Relaxed structures from a DFT study of Cu on Si's site at the Si core of the basal 30° Shockley partial in SiC (P63mc)

They can include metastable forms and reference structures, such as a clean host or a free molecule. Learned potentials proposed many of the starting structures, and made any amorphous part.

The defect in the dipole's cell (C448CuSi447, charge -1), relaxed in r2SCAN:
896
Lattice="19.1785 -20.1684 -0.681 18.2296 20.1684 0.7312 0 0 12.3107" pbc="T T T"
C 20.717 -0.309 0.025
Si 11.869 0.265 0.05
Si 17.149 0.311 0.04
Si 20.825 -2.197 0.146
C 15.396 -0.33 0.093
C 17.272 -17.957 0.181
Si 20.833 -17.333 0.188
C 20.887 -15.443 0.243
C 20.897 -5.353 0.247
Si 19.108 -4.727 0.234
C 19.055 -2.833 0.166
C 24.448 -2.793 0.203
Si 15.493 -2.219 0.198
Si 26.239 -2.143 0.246
C 15.554 -15.433 0.277
Si 19.112 -14.809 0.253
C 19.141 -12.914 0.287
C 24.501 -12.929 0.312
Si 15.584 -12.288 0.321
Si 20.924 -12.29 0.289
C 15.593 -10.402 0.324
C 20.932 -10.4 0.302
Si 17.369 -9.772 0.301
Si 22.713 -9.764 0.323
C 17.362 -7.879 0.286
C 22.705 -7.865 0.318
Si 15.583 -7.26 0.3
Si 20.919 -7.243 0.286
C 15.563 -5.375 0.275
Si 13.783 -4.755 0.314
Si 24.478 -4.693 0.288
C 13.742 -2.862 0.279
Si 10.25 -2.318 0.338
C 13.806 -12.9 0.36
C 10.257 -10.388 0.427
C 26.287 -10.407 0.384
Si 12.036 -9.774 0.375
Si 28.07 -9.77 0.449
C 12.033 -7.891 0.357
Si 10.253 -7.286 0.418
Si 26.284 -7.214 0.393
C 10.249 -5.412 0.422
C 26.28 -5.308 0.362
C 28.066 -7.861 0.474
Si 8.478 -4.785 0.496
Si 29.891 -4.706 0.533
C 8.486 -2.906 0.535
C 31.672 -5.356 0.588
C 29.939 -2.822 0.58
Si 4.996 -2.222 0.648
Si 8.666 0.247 0.591
C 3.218 -2.844 0.661
Si 31.748 -2.19 0.672
C 5.073 -0.328 0.746
C 31.912 -0.297 0.792
Si 3.323 0.312 0.772
Si 35.42 0.321 0.824
Si 30.178 0.35 0.88
C 3.425 2.202 0.868
Si 7.05 2.787 0.936
Si 33.739 2.845 0.949
C 8.847 2.114 0.989
C 30.221 2.252 1.007
C 7.09 4.684 0.994
Si 5.302 5.337 0.961
Si 7.111 7.859 1.039
C 28.499 4.838 1.148
Si 10.699 5.296 1.122
Si 32.016 5.376 1.063
C 10.69 7.21 1.123
Si 28.483 2.963 1.18
C 26.709 7.302 1.236
Si 12.473 7.852 1.206
Si 28.488 7.904 1.172
C 12.464 9.751 1.215
Si 24.926 10.399 1.229
C 24.928 12.282 1.223
Si 12.471 12.921 1.244
C 24.986 2.261 1.341
C 12.498 4.683 1.26
C 23.177 4.758 1.333
Si 16.079 5.349 1.332
Si 26.714 5.418 1.256
C 16.052 7.245 1.285
C 21.381 7.267 1.314
Si 17.828 7.876 1.307
Si 23.152 7.899 1.289
C 17.817 9.765 1.293
C 23.148 9.78 1.267
Si 14.248 10.389 1.261
Si 19.596 10.399 1.293
C 14.253 12.288 1.278
C 19.602 12.293 1.299
Si 17.826 12.915 1.306
Si 23.157 12.909 1.27
C 17.851 14.805 1.334
C 23.173 14.792 1.299
Si 16.077 15.439 1.332
Si 21.408 15.431 1.334
C 14.342 2.189 1.428
C 19.707 2.216 1.44
Si 12.526 2.785 1.357
Si 17.921 2.836 1.435
Si 23.226 2.866 1.391
C 17.866 4.726 1.364
Si 21.405 5.373 1.35
C 16.13 17.334 1.39
Si 17.919 17.964 1.409
C 23.358 -0.292 1.547
Si 19.813 0.32 1.548
C 18.003 19.859 1.486
C 18.061 -0.321 1.583
Si 14.455 0.298 1.606
Si 25.122 0.362 1.552
C 19.931 -17.959 1.713
Si 18.165 -17.329 1.729
C 16.395 -2.846 1.736
C 21.733 -2.822 1.704
Si 18.153 -2.21 1.693
Si 23.512 -2.176 1.713
C 12.664 -0.352 1.698
C 18.215 -15.439 1.786
Si 16.445 -14.805 1.816
Si 21.791 -14.816 1.792
C 21.818 -12.917 1.825
Si 18.251 -12.29 1.831
Si 23.606 -12.295 1.849
C 18.26 -10.402 1.839
Si 20.038 -9.768 1.838
C 14.695 -7.879 1.848
C 20.03 -7.873 1.826
Si 18.249 -7.252 1.818
C 18.226 -5.365 1.784
C 23.58 -5.343 1.821
Si 16.443 -4.739 1.796
Si 21.785 -4.716 1.781
C 27.198 -2.747 1.838
Si 12.829 -2.234 1.81
C 16.471 -12.912 1.85
Si 12.922 -12.275 1.911
C 12.928 -10.395 1.905
C 23.609 -10.399 1.868
Si 14.702 -9.771 1.866
Si 25.393 -9.762 1.913
C 25.387 -7.854 1.921
Si 12.913 -7.266 1.884
Si 23.597 -7.233 1.862
C 12.894 -5.378 1.869
Si 11.114 -4.758 1.945
Si 27.183 -4.659 1.914
Si 9.364 -9.774 1.975
C 9.361 -7.897 1.962
Si 7.589 -7.276 2.022
Si 28.963 -7.225 2.031
C 7.597 -5.4 2.045
C 28.972 -5.326 2.045
C 11.067 -2.831 1.952
Si 5.837 -4.75 2.104
Si 7.664 -2.259 2.116
Si 29.038 -2.157 2.112
Si 32.575 -4.721 2.151
C 5.875 -2.856 2.161
C 32.626 -2.825 2.213
Si 2.345 -2.209 2.211
C 7.826 -0.367 2.195
Si 34.424 -2.2 2.255
C 2.419 -0.314 2.288
C 29.316 -0.345 2.312
Si 0.665 0.318 2.308
Si 6.024 0.287 2.275
C 34.52 -0.306 2.351
Si 32.755 0.328 2.377
Cu 27.619 0.545 2.442
C 6.125 2.174 2.442
Si 4.343 2.819 2.425
C 32.848 2.22 2.482
C 4.394 4.712 2.484
Si 9.782 2.726 2.62
Si 31.09 2.863 2.551
C 9.792 4.644 2.625
C 31.126 4.755 2.607
Si 8.001 5.308 2.558
C 8.008 7.219 2.583
C 27.591 2.487 2.681
Si 29.365 5.418 2.69
C 29.377 7.3 2.703
Si 9.792 7.848 2.652
C 9.787 9.752 2.678
Si 11.569 10.391 2.744
Si 25.859 2.93 2.838
C 25.804 4.819 2.81
Si 13.397 5.328 2.801
C 13.375 7.23 2.761
C 24.035 7.295 2.826
Si 15.155 7.865 2.812
Si 25.815 7.904 2.781
C 15.143 9.758 2.806
C 20.485 9.772 2.831
C 25.814 9.781 2.76
Si 16.925 10.394 2.829
Si 22.262 10.403 2.811
C 11.568 12.296 2.768
C 16.93 12.291 2.84
C 22.266 12.292 2.811
Si 15.15 12.916 2.827
Si 20.494 12.915 2.838
C 11.608 2.135 2.899
C 22.352 2.23 2.947
C 15.192 4.713 2.871
C 20.525 4.737 2.902
Si 18.747 5.36 2.896
Si 24.048 5.408 2.855
C 18.72 7.256 2.853
Si 20.493 7.885 2.85
C 15.175 14.808 2.855
C 20.515 14.802 2.867
Si 18.746 15.436 2.883
C 18.793 17.33 2.938
C 17.039 2.206 2.984
Si 15.242 2.823 2.956
Si 20.58 2.846 2.965
C 15.405 -0.334 3.137
C 20.699 -0.313 3.106
C 25.939 -0.306 3.077
Si 17.154 0.31 3.097
Si 22.453 0.331 3.069
C 19.049 -2.835 3.246
Si 20.817 -2.2 3.224
C 17.269 -17.956 3.258
Si 20.835 -17.333 3.264
C 20.888 -15.443 3.321
Si 19.112 -14.81 3.33
C 15.563 -5.375 3.349
C 20.895 -5.356 3.326
Si 19.106 -4.729 3.313
C 13.743 -2.866 3.335
C 24.429 -2.821 3.281
Si 15.494 -2.223 3.263
Si 26.216 -2.1 3.298
Si 11.794 0.255 3.298
C 15.553 -15.433 3.354
C 13.807 -12.901 3.439
C 19.141 -12.914 3.364
C 24.499 -12.926 3.389
Si 15.584 -12.288 3.397
Si 20.925 -12.29 3.366
C 15.593 -10.402 3.398
C 20.931 -10.4 3.379
Si 17.369 -9.772 3.378
Si 22.713 -9.765 3.401
C 12.033 -7.891 3.434
C 17.362 -7.879 3.362
C 22.705 -7.866 3.397
Si 15.583 -7.261 3.377
Si 20.919 -7.245 3.365
C 26.275 -5.313 3.442
Si 13.784 -4.758 3.386
Si 24.469 -4.699 3.365
C 10.256 -10.386 3.506
C 26.287 -10.407 3.462
Si 12.036 -9.774 3.451
Si 28.07 -9.77 3.527
Si 10.252 -7.287 3.486
Si 26.283 -7.215 3.471
C 10.248 -5.415 3.493
C 28.065 -7.861 3.552
Si 8.476 -4.791 3.584
Si 29.884 -4.698 3.618
C 8.474 -2.917 3.646
Si 10.229 -2.317 3.599
C 31.667 -5.351 3.667
C 3.219 -2.844 3.733
C 29.922 -2.807 3.679
Si 4.998 -2.222 3.717
Si 31.726 -2.183 3.754
C 5.082 -0.327 3.789
Si 3.328 0.311 3.829
Si 8.594 0.262 3.841
C 31.828 -0.288 3.898
Si 35.417 0.321 3.901
Si 30.039 0.36 3.921
C 3.427 2.201 3.943
Si 7.036 2.802 4.021
Si 33.736 2.845 4.024
Si 5.299 5.342 4.04
C 8.812 2.138 4.085
C 30.19 2.246 4.083
C 7.082 4.694 4.073
Si 32.015 5.375 4.139
Si 7.111 7.859 4.117
C 10.219 -0.507 4.161
Si 28.449 2.936 4.193
Si 10.701 5.296 4.197
C 10.691 7.21 4.2
C 12.504 4.687 4.332
C 28.485 4.823 4.251
Si 26.708 5.42 4.321
C 26.708 7.303 4.315
Si 12.473 7.852 4.283
Si 28.486 7.907 4.251
C 12.464 9.751 4.293
C 23.148 9.781 4.347
Si 14.248 10.39 4.338
Si 24.926 10.401 4.307
C 24.928 12.284 4.3
Si 12.469 12.924 4.321
Si 23.158 12.909 4.346
C 24.987 2.259 4.406
Si 12.539 2.795 4.429
C 17.864 4.725 4.443
C 23.176 4.758 4.41
Si 16.077 5.347 4.41
Si 21.404 5.373 4.428
C 16.051 7.245 4.364
C 21.381 7.268 4.392
Si 17.828 7.876 4.385
Si 23.151 7.9 4.367
C 17.817 9.765 4.371
Si 19.596 10.399 4.372
C 14.251 12.29 4.356
C 19.602 12.293 4.377
Si 17.826 12.916 4.384
C 17.85 14.805 4.413
C 23.173 14.793 4.372
Si 16.077 15.439 4.409
Si 21.408 15.432 4.409
Si 25.083 0.351 4.523
C 14.359 2.191 4.5
C 19.703 2.215 4.52
Si 17.918 2.834 4.515
Si 23.226 2.865 4.461
C 16.129 17.333 4.466
Si 17.918 17.964 4.486
C 23.328 -0.295 4.631
Si 19.801 0.318 4.629
C 18.001 19.859 4.565
C 18.042 -0.321 4.666
Si 14.54 0.297 4.669
C 19.933 -17.96 4.789
Si 18.165 -17.33 4.805
C 16.383 -2.843 4.816
C 21.725 -2.826 4.784
Si 18.145 -2.21 4.772
Si 23.499 -2.178 4.773
C 12.849 -0.366 4.755
C 18.216 -15.439 4.863
Si 16.444 -14.806 4.893
Si 21.789 -14.812 4.871
C 16.471 -12.911 4.928
C 21.817 -12.915 4.903
Si 18.251 -12.29 4.908
Si 23.605 -12.295 4.927
C 18.259 -10.401 4.916
C 23.609 -10.399 4.947
Si 14.707 -9.776 4.943
Si 20.038 -9.768 4.916
C 14.706 -7.892 4.925
C 20.029 -7.873 4.905
Si 18.247 -7.252 4.896
Si 23.596 -7.235 4.942
C 12.928 -5.418 4.946
C 18.222 -5.364 4.863
C 23.577 -5.347 4.904
Si 16.437 -4.737 4.874
Si 21.782 -4.719 4.859
C 27.187 -2.742 4.91
Si 12.875 -2.261 4.884
Si 12.924 -12.272 4.989
C 12.929 -10.393 4.983
Si 25.393 -9.762 4.992
C 9.364 -7.889 5.041
C 25.386 -7.854 5
Si 12.93 -7.286 4.962
Si 11.154 -4.837 5.019
Si 27.181 -4.658 4.985
C 11.168 -3.008 5.021
Si 9.365 -9.77 5.053
Si 7.587 -7.278 5.102
Si 28.962 -7.226 5.108
C 7.589 -5.404 5.125
C 28.968 -5.327 5.124
Si 5.828 -4.756 5.182
Si 32.576 -4.72 5.225
C 5.843 -2.869 5.24
Si 7.601 -2.251 5.198
Si 29.005 -2.146 5.203
C 32.629 -2.825 5.284
Si 2.352 -2.209 5.288
Si 34.424 -2.199 5.328
C 7.615 -0.358 5.295
C 2.437 -0.313 5.364
C 34.515 -0.304 5.42
Si 0.672 0.317 5.384
Si 5.928 0.303 5.365
Si 32.752 0.332 5.439
C 29.144 -0.259 5.477
C 6.101 2.188 5.522
Si 4.333 2.831 5.505
C 32.841 2.222 5.555
Si 31.082 2.861 5.615
C 4.388 4.72 5.562
Si 8.003 5.309 5.635
Si 9.801 2.739 5.687
C 9.797 4.651 5.702
C 31.125 4.753 5.682
C 8.008 7.22 5.662
Si 9.793 7.848 5.73
C 27.586 2.376 5.772
Si 29.369 5.426 5.761
C 13.374 7.228 5.84
C 29.379 7.305 5.781
C 9.787 9.752 5.756
C 25.815 9.783 5.839
Si 11.568 10.392 5.821
C 11.568 12.298 5.846
C 10.245 -0.515 5.901
Si 25.833 2.925 5.903
C 25.82 4.8 5.885
Si 13.395 5.325 5.883
Si 24.051 5.4 5.929
C 18.721 7.256 5.931
C 24.041 7.287 5.903
Si 15.154 7.865 5.89
Si 20.494 7.884 5.928
Si 25.818 7.905 5.857
C 15.143 9.758 5.884
C 20.485 9.772 5.91
Si 16.924 10.394 5.907
Si 22.262 10.404 5.89
C 16.93 12.291 5.918
C 22.267 12.294 5.889
Si 15.15 12.916 5.904
Si 20.494 12.916 5.916
C 15.175 14.807 5.932
C 20.516 14.803 5.945
C 11.639 2.154 5.958
C 22.357 2.23 6.027
Si 15.238 2.822 6.037
Si 20.581 2.846 6.044
C 15.19 4.712 5.953
C 20.527 4.736 5.98
Si 18.747 5.36 5.974
Si 18.747 15.437 5.96
C 18.796 17.331 6.015
C 25.933 -0.287 6.085
Si 22.448 0.332 6.143
Si 27.575 0.555 6.118
C 17.037 2.206 6.067
C 15.398 -0.33 6.25
C 20.698 -0.313 6.19
Si 11.87 0.265 6.205
Si 17.15 0.311 6.198
C 17.267 -17.956 6.333
Si 20.834 -17.333 6.343
C 19.049 -2.835 6.323
Si 20.816 -2.2 6.301
C 15.552 -15.433 6.431
C 20.887 -15.442 6.398
Si 19.112 -14.809 6.408
C 19.141 -12.914 6.442
Si 20.925 -12.29 6.444
C 17.362 -7.879 6.442
Si 20.918 -7.245 6.443
C 15.563 -5.375 6.43
C 20.894 -5.356 6.405
Si 19.105 -4.729 6.39
Si 24.47 -4.699 6.44
C 13.743 -2.862 6.434
C 24.426 -2.806 6.354
Si 15.493 -2.219 6.354
Si 26.203 -2.137 6.362
C 13.806 -12.902 6.516
C 24.501 -12.929 6.467
Si 15.584 -12.288 6.476
C 15.593 -10.403 6.479
C 20.931 -10.4 6.458
C 26.287 -10.407 6.54
Si 12.036 -9.774 6.53
Si 17.369 -9.772 6.457
Si 22.713 -9.764 6.48
C 12.033 -7.891 6.512
C 22.704 -7.866 6.477
Si 15.583 -7.26 6.456
Si 26.283 -7.213 6.549
C 26.277 -5.305 6.52
Si 13.783 -4.756 6.469
Si 10.25 -2.318 6.493
C 10.256 -10.388 6.584
Si 28.07 -9.77 6.605
C 28.065 -7.86 6.63
Si 10.252 -7.285 6.573
C 10.249 -5.412 6.578
C 31.67 -5.35 6.743
Si 8.479 -4.785 6.651
Si 29.889 -4.696 6.689
C 8.486 -2.906 6.69
C 29.934 -2.8 6.743
Si 8.667 0.247 6.747
C 3.219 -2.844 6.816
Si 4.997 -2.222 6.803
Si 31.746 -2.19 6.827
C 5.073 -0.328 6.9
Si 3.324 0.312 6.926
C 31.875 -0.296 6.967
Si 30.133 0.346 7.026
Si 35.414 0.321 6.974
C 3.425 2.202 7.023
C 8.847 2.114 7.144
Si 7.05 2.787 7.091
Si 33.734 2.845 7.098
C 7.09 4.684 7.149
Si 5.303 5.337 7.117
C 30.201 2.244 7.164
Si 32.015 5.374 7.215
Si 7.111 7.859 7.195
Si 28.476 2.97 7.286
C 28.491 4.829 7.318
Si 10.699 5.296 7.278
C 10.69 7.21 7.279
Si 28.488 7.905 7.329
C 12.498 4.683 7.416
Si 26.71 5.419 7.4
C 16.052 7.245 7.441
C 26.708 7.299 7.391
Si 12.473 7.852 7.361
Si 23.155 7.896 7.444
C 12.464 9.752 7.37
C 17.817 9.765 7.449
C 23.149 9.778 7.424
Si 14.248 10.39 7.416
Si 19.596 10.399 7.449
Si 24.926 10.399 7.385
C 14.251 12.29 7.434
C 24.927 12.282 7.38
Si 12.469 12.924 7.398
Si 23.157 12.909 7.426
C 25 2.253 7.49
Si 12.526 2.785 7.513
Si 23.227 2.863 7.542
C 17.866 4.726 7.521
C 23.183 4.754 7.488
Si 16.079 5.349 7.488
Si 21.407 5.371 7.506
C 21.384 7.265 7.47
Si 17.829 7.876 7.463
C 19.602 12.293 7.454
Si 17.825 12.916 7.461
C 17.85 14.805 7.489
C 23.173 14.792 7.455
Si 16.077 15.439 7.485
Si 21.408 15.431 7.489
C 16.129 17.335 7.542
Si 25.078 0.353 7.624
C 14.341 2.189 7.583
C 19.708 2.216 7.599
Si 17.921 2.836 7.593
Si 17.918 17.964 7.562
C 17.999 19.86 7.638
C 18.061 -0.321 7.746
C 23.345 -0.298 7.712
Si 19.812 0.32 7.712
Si 14.455 0.298 7.762
C 19.931 -17.959 7.866
Si 18.165 -17.329 7.881
C 18.216 -15.439 7.94
Si 21.791 -14.816 7.948
C 18.225 -5.365 7.941
Si 21.782 -4.718 7.938
C 16.394 -2.846 7.894
C 21.729 -2.824 7.862
Si 18.153 -2.21 7.851
Si 23.503 -2.182 7.859
C 12.664 -0.352 7.853
Si 16.445 -14.805 7.969
C 16.472 -12.912 8.005
C 21.818 -12.917 7.981
Si 18.251 -12.29 7.986
Si 23.606 -12.295 8.004
C 18.26 -10.401 7.994
C 23.609 -10.399 8.025
Si 14.702 -9.771 8.021
Si 20.038 -9.768 7.994
C 14.694 -7.88 8.003
C 20.03 -7.873 7.984
Si 12.913 -7.266 8.039
Si 18.248 -7.252 7.975
Si 23.597 -7.231 8.02
C 12.894 -5.378 8.024
C 23.58 -5.337 7.983
Si 16.442 -4.739 7.952
C 27.205 -2.723 7.982
Si 12.829 -2.234 7.966
Si 12.923 -12.276 8.066
C 12.927 -10.396 8.06
Si 9.364 -9.774 8.131
Si 25.393 -9.761 8.069
C 9.361 -7.897 8.118
C 25.386 -7.852 8.077
Si 11.114 -4.758 8.1
Si 27.188 -4.654 8.062
C 11.067 -2.831 8.107
Si 7.588 -7.276 8.178
Si 28.963 -7.224 8.185
C 7.597 -5.399 8.2
C 28.974 -5.32 8.2
Si 5.837 -4.75 8.259
Si 32.577 -4.721 8.305
C 5.875 -2.856 8.316
Si 7.664 -2.259 8.272
Si 29.051 -2.159 8.285
C 7.826 -0.367 8.35
C 32.631 -2.825 8.366
Si 2.345 -2.209 8.365
Si 34.428 -2.2 8.408
C 2.419 -0.314 8.441
Si 6.024 0.287 8.43
C 34.523 -0.306 8.503
Si 0.666 0.319 8.46
Si 32.763 0.33 8.53
Si 27.644 0.55 8.497
C 29.284 -0.293 8.58
C 6.125 2.174 8.597
C 32.847 2.221 8.634
Si 4.343 2.819 8.58
C 4.394 4.712 8.639
Si 31.093 2.863 8.703
Si 8.001 5.308 8.713
C 8.008 7.219 8.739
Si 9.781 2.726 8.775
C 9.791 4.644 8.78
C 31.127 4.752 8.761
Si 29.369 5.414 8.848
Si 9.793 7.848 8.807
C 9.787 9.752 8.833
C 27.628 2.369 8.864
C 13.375 7.23 8.916
C 29.377 7.295 8.859
Si 25.819 7.901 8.937
C 25.815 9.778 8.916
Si 11.569 10.392 8.899
C 11.568 12.299 8.923
Si 25.86 2.918 8.994
C 15.191 4.713 9.027
C 25.831 4.792 8.962
Si 13.396 5.328 8.957
Si 24.058 5.395 9.009
C 18.722 7.255 9.009
C 24.044 7.282 8.982
Si 15.155 7.866 8.967
Si 20.495 7.883 9.006
C 15.143 9.758 8.961
C 20.485 9.771 8.987
Si 16.925 10.394 8.984
Si 22.262 10.402 8.967
C 16.93 12.291 8.995
C 22.266 12.291 8.967
Si 15.151 12.916 8.982
Si 20.494 12.915 8.994
C 15.176 14.808 9.01
C 20.515 14.802 9.022
Si 18.747 15.436 9.038
C 11.607 2.135 9.054
C 17.038 2.206 9.14
C 22.364 2.23 9.107
Si 15.241 2.823 9.111
Si 20.584 2.846 9.123
C 20.53 4.736 9.058
Si 18.749 5.359 9.052
C 18.793 17.33 9.092
C 26.074 -0.243 9.187
Si 22.469 0.336 9.235
C 15.405 -0.334 9.294
C 20.715 -0.31 9.273
Si 17.152 0.31 9.256
C 17.273 -17.956 9.41
Si 20.834 -17.334 9.419
C 19.054 -2.833 9.404
C 24.452 -2.788 9.43
Si 15.493 -2.222 9.419
Si 20.822 -2.198 9.383
C 15.555 -15.432 9.507
C 20.888 -15.443 9.476
Si 19.112 -14.81 9.485
C 19.141 -12.914 9.519
C 24.499 -12.926 9.545
Si 20.925 -12.29 9.521
C 20.932 -10.399 9.535
Si 17.369 -9.772 9.534
C 17.362 -7.879 9.518
Si 15.583 -7.261 9.533
Si 20.919 -7.244 9.521
C 15.563 -5.375 9.505
C 20.896 -5.353 9.484
Si 13.784 -4.758 9.542
Si 19.107 -4.728 9.469
Si 24.48 -4.689 9.518
C 13.743 -2.866 9.491
Si 26.243 -2.119 9.453
Si 11.793 0.254 9.453
C 13.809 -12.9 9.592
Si 15.585 -12.287 9.552
C 15.593 -10.402 9.553
C 26.287 -10.407 9.617
Si 12.036 -9.774 9.606
Si 22.714 -9.764 9.557
C 12.033 -7.891 9.589
C 22.705 -7.864 9.554
Si 10.252 -7.287 9.641
Si 26.284 -7.212 9.625
C 10.248 -5.415 9.648
C 26.282 -5.302 9.594
C 10.256 -10.387 9.66
Si 28.07 -9.77 9.682
C 28.066 -7.86 9.706
Si 8.476 -4.79 9.74
C 31.671 -5.353 9.822
Si 29.891 -4.702 9.773
C 8.474 -2.917 9.801
C 29.937 -2.807 9.832
Si 10.229 -2.317 9.754
C 3.219 -2.844 9.888
Si 4.998 -2.222 9.872
Si 31.75 -2.188 9.913
C 5.082 -0.327 9.944
Si 3.327 0.311 9.984
Si 8.594 0.262 9.996
C 31.874 -0.294 10.061
Si 35.427 0.322 10.053
Si 30.122 0.356 10.122
C 3.427 2.201 10.098
C 8.812 2.138 10.24
Si 7.036 2.802 10.176
Si 33.741 2.848 10.178
C 7.082 4.694 10.229
Si 5.299 5.342 10.195
C 10.218 -0.507 10.316
C 30.218 2.242 10.25
Si 32.019 5.377 10.294
Si 7.111 7.859 10.272
Si 28.488 2.921 10.388
C 28.489 4.798 10.403
Si 10.7 5.296 10.352
C 10.691 7.21 10.355
Si 12.473 7.852 10.438
Si 28.488 7.907 10.406
C 12.464 9.751 10.447
C 12.503 4.687 10.487
Si 26.715 5.41 10.485
C 16.052 7.244 10.518
C 21.385 7.265 10.547
C 26.711 7.294 10.47
Si 17.828 7.875 10.54
Si 23.156 7.895 10.523
C 17.817 9.765 10.526
C 23.149 9.777 10.501
Si 14.248 10.389 10.493
Si 19.596 10.399 10.527
Si 24.927 10.399 10.462
C 14.252 12.29 10.511
C 19.602 12.293 10.532
C 24.928 12.283 10.456
Si 12.47 12.923 10.477
Si 17.826 12.915 10.539
Si 23.158 12.909 10.501
C 23.173 14.793 10.527
C 25.015 2.267 10.57
Si 12.539 2.795 10.584
Si 23.234 2.864 10.623
C 17.865 4.725 10.598
C 23.187 4.754 10.566
Si 16.078 5.347 10.565
Si 21.409 5.371 10.584
C 17.851 14.805 10.568
Si 16.079 15.438 10.564
Si 21.408 15.432 10.564
C 16.132 17.333 10.62
Si 17.921 17.964 10.641
Si 25.162 0.385 10.711
C 14.358 2.191 10.655
C 19.705 2.215 10.675
Si 17.918 2.834 10.67
C 18.007 19.859 10.717
C 18.045 -0.319 10.821
C 23.406 -0.286 10.787
Si 14.538 0.297 10.824
Si 19.806 0.32 10.788
C 19.934 -17.961 10.945
C 21.743 -2.817 10.938
Si 18.147 -2.208 10.928
Si 23.523 -2.174 10.94
C 12.848 -0.366 10.91
Si 18.166 -17.33 10.961
C 18.216 -15.44 11.019
Si 16.445 -14.805 11.049
Si 21.788 -14.812 11.026
C 18.222 -5.363 11.018
Si 16.438 -4.737 11.03
Si 21.788 -4.714 11.015
C 16.384 -2.842 10.971
Si 12.874 -2.261 11.039
C 16.471 -12.911 11.083
C 21.817 -12.915 11.059
Si 12.925 -12.272 11.142
Si 18.251 -12.29 11.064
Si 23.605 -12.295 11.082
C 12.93 -10.393 11.138
C 18.259 -10.401 11.072
C 23.61 -10.399 11.102
Si 14.707 -9.776 11.099
Si 20.038 -9.768 11.071
Si 25.393 -9.761 11.146
C 14.706 -7.892 11.081
C 20.029 -7.872 11.06
Si 12.93 -7.286 11.117
Si 18.246 -7.252 11.052
Si 23.599 -7.229 11.096
C 12.928 -5.418 11.101
C 23.585 -5.334 11.057
Si 27.187 -4.659 11.144
C 27.2 -2.73 11.068
Si 9.365 -9.771 11.209
C 9.364 -7.889 11.196
C 25.387 -7.851 11.153
Si 11.154 -4.838 11.174
C 11.167 -3.008 11.177
Si 7.587 -7.278 11.257
Si 28.963 -7.229 11.263
C 7.589 -5.404 11.28
C 28.971 -5.33 11.276
Si 5.827 -4.756 11.337
Si 32.58 -4.724 11.383
C 5.842 -2.869 11.396
C 32.638 -2.83 11.443
Si 7.601 -2.251 11.353
Si 2.352 -2.209 11.444
Si 29.031 -2.158 11.364
C 7.614 -0.358 11.45
Si 34.432 -2.2 11.485
C 2.438 -0.314 11.519
Si 0.674 0.317 11.54
Si 5.928 0.303 11.521
C 29.196 -0.267 11.621
C 34.542 -0.306 11.575
Si 32.791 0.333 11.598
C 6.1 2.188 11.677
C 32.858 2.224 11.71
Si 4.332 2.831 11.66
C 4.388 4.719 11.717
Si 9.8 2.739 11.843
Si 31.104 2.869 11.786
C 31.133 4.759 11.836
Si 8.003 5.309 11.79
C 8.008 7.22 11.817
C 9.797 4.651 11.857
Si 29.375 5.426 11.918
C 29.381 7.305 11.929
Si 9.793 7.848 11.885
C 9.787 9.752 11.911
C 27.613 2.349 11.954
C 25.83 4.791 12.046
Si 13.394 5.325 12.038
C 13.374 7.228 11.995
Si 15.154 7.864 12.045
Si 25.82 7.903 12.015
C 15.143 9.757 12.039
C 25.816 9.781 11.993
Si 11.569 10.391 11.977
Si 22.262 10.404 12.044
C 11.569 12.297 12.001
C 22.267 12.294 12.044
C 10.244 -0.515 12.056
C 11.638 2.154 12.114
Si 25.846 2.917 12.095
C 15.19 4.712 12.107
C 20.528 4.736 12.134
Si 18.748 5.36 12.128
Si 24.057 5.396 12.091
C 18.721 7.255 12.086
C 24.044 7.284 12.06
Si 20.494 7.884 12.083
C 20.485 9.772 12.064
Si 16.925 10.394 12.062
C 16.931 12.29 12.073
Si 15.151 12.915 12.06
Si 20.494 12.916 12.071
C 15.178 14.806 12.088
C 20.517 14.803 12.1
Si 18.748 15.437 12.116
C 17.036 2.206 12.221
C 22.361 2.231 12.179
Si 15.238 2.822 12.192
Si 20.584 2.846 12.197
C 18.796 17.332 12.171
C 26.045 -0.261 12.317
Si 22.477 0.336 12.304
Si 27.688 0.55 12.288
